Relaxed surfaces of CaAgI3 (C2/c)

Miller indices refer to the conventional cell with roughly a = 15.1 Å, b = 13.6 Å, c = 7.9 Å, beta = 100.0°. A slab's termination, or an adsorbate's site, needn't be the most stable one. Unless it was free, the lattice is the bulk crystal's, which may come from another functional.

A (100) slab (8 Ag, 8 Ca and 24 I atoms), relaxed in r2SCAN:
40
Lattice="7.9132 0 0 0 13.7578 0 0 0 25.9644" pbc="T T F"
I 3.246 1.249 7.576
I 7.159 3.59 7.571
I 3.202 10.168 7.571
I 7.203 12.509 7.576
I 3.249 5.754 7.661
I 7.205 8.004 7.661
Ag 0.511 1.171 8.207
Ag 4.467 12.586 8.207
Ca 4.582 3.44 9.341
Ca 0.625 10.318 9.341
Ca 0.621 5.735 9.397
Ca 4.577 8.023 9.397
Ag 0.778 1.198 11.145
Ag 4.734 12.56 11.145
I 5.91 1.292 11.212
I 2.072 3.634 11.223
I 5.9 5.721 11.156
I 1.943 8.037 11.156
I 6.028 10.123 11.223
I 1.954 12.466 11.212
I 4.504 3.244 14.741
I 0.548 10.513 14.741
I 0.676 1.158 14.808
I 0.666 5.587 14.752
Ag 5.798 5.681 14.819
Ag 1.842 8.077 14.819
I 4.623 8.171 14.752
I 4.633 12.6 14.808
Ca 5.955 1.144 16.568
Ca 1.994 3.439 16.623
Ca 5.951 10.319 16.623
Ca 1.999 12.614 16.568
Ag 6.065 5.708 17.757
Ag 2.109 8.05 17.757
I 3.327 1.125 18.303
I 7.284 12.633 18.303
I 7.331 3.289 18.394
I 3.33 5.63 18.389
I 7.286 8.128 18.389
I 3.374 10.469 18.394

A (201) slab (12 Ag, 12 Ca and 36 I atoms), relaxed in r2SCAN:
60
Lattice="13.7578 0 0 -6.8789 11.7681 0 0 0 29.4153" pbc="T T F"
I 5.417 10.753 7.782
I -3.341 10.669 8.208
I 1.08 10.869 8.255
I 3.517 3.221 8.958
Ca 10.329 1.064 9.118
Ag -5.977 11.195 9.116
Ca 5.633 1.107 9.16
I -1.3 3.166 9.249
I 8.01 3.151 9.18
Ag 5.724 8.941 9.92
Ag 1.177 2.271 10.021
I 8.121 7.536 10.188
I 3.371 7.469 10.42
I -1.106 7.45 10.51
Ca -3.388 9.521 11.126
Ca 1.149 9.549 11.129
Ag 7.907 5.018 11.47
I 1.29 0.015 11.866
I -1.136 11.588 11.942
I 3.316 11.707 11.962
Ag 5.761 10.485 12.464
I 5.578 4.141 12.751
I 1.134 4.318 12.915
I 10.274 4.347 12.991
Ca 3.539 6.381 13.371
Ca -1.16 6.444 13.489
Ag 8.274 6.552 13.92
I 5.916 8.259 14.067
I 1.217 8.466 14.09
I -3.371 8.56 14.064
I 12.541 1.286 15.325
I 7.842 1.493 15.348
I 3.371 1.192 15.351
Ag 5.484 3.199 15.495
Ca 1.16 3.308 15.926
Ca 10.218 3.371 16.044
I 3.484 5.405 16.425
I -1.134 5.434 16.5
I 8.18 5.611 16.664
Ag 1.118 11.035 16.952
I -1.29 9.737 17.55
I 3.563 9.813 17.453
I -5.743 9.932 17.473
Ag 5.85 4.734 17.945
Ca 3.388 0.231 18.289
Ca 12.609 0.202 18.286
I 1.106 2.302 18.905
I 10.387 2.283 18.995
I 5.637 2.216 19.227
Ag -1.177 7.481 19.394
Ag 8.034 0.811 19.496
I 1.3 6.586 20.167
I 5.748 6.601 20.235
Ca 8.125 8.645 20.256
Ca 3.429 8.687 20.298
Ag -0.902 10.325 20.299
I -3.517 6.531 20.457
I 5.799 10.651 21.16
I -3.538 10.85 21.208
I 1.462 10.766 21.633
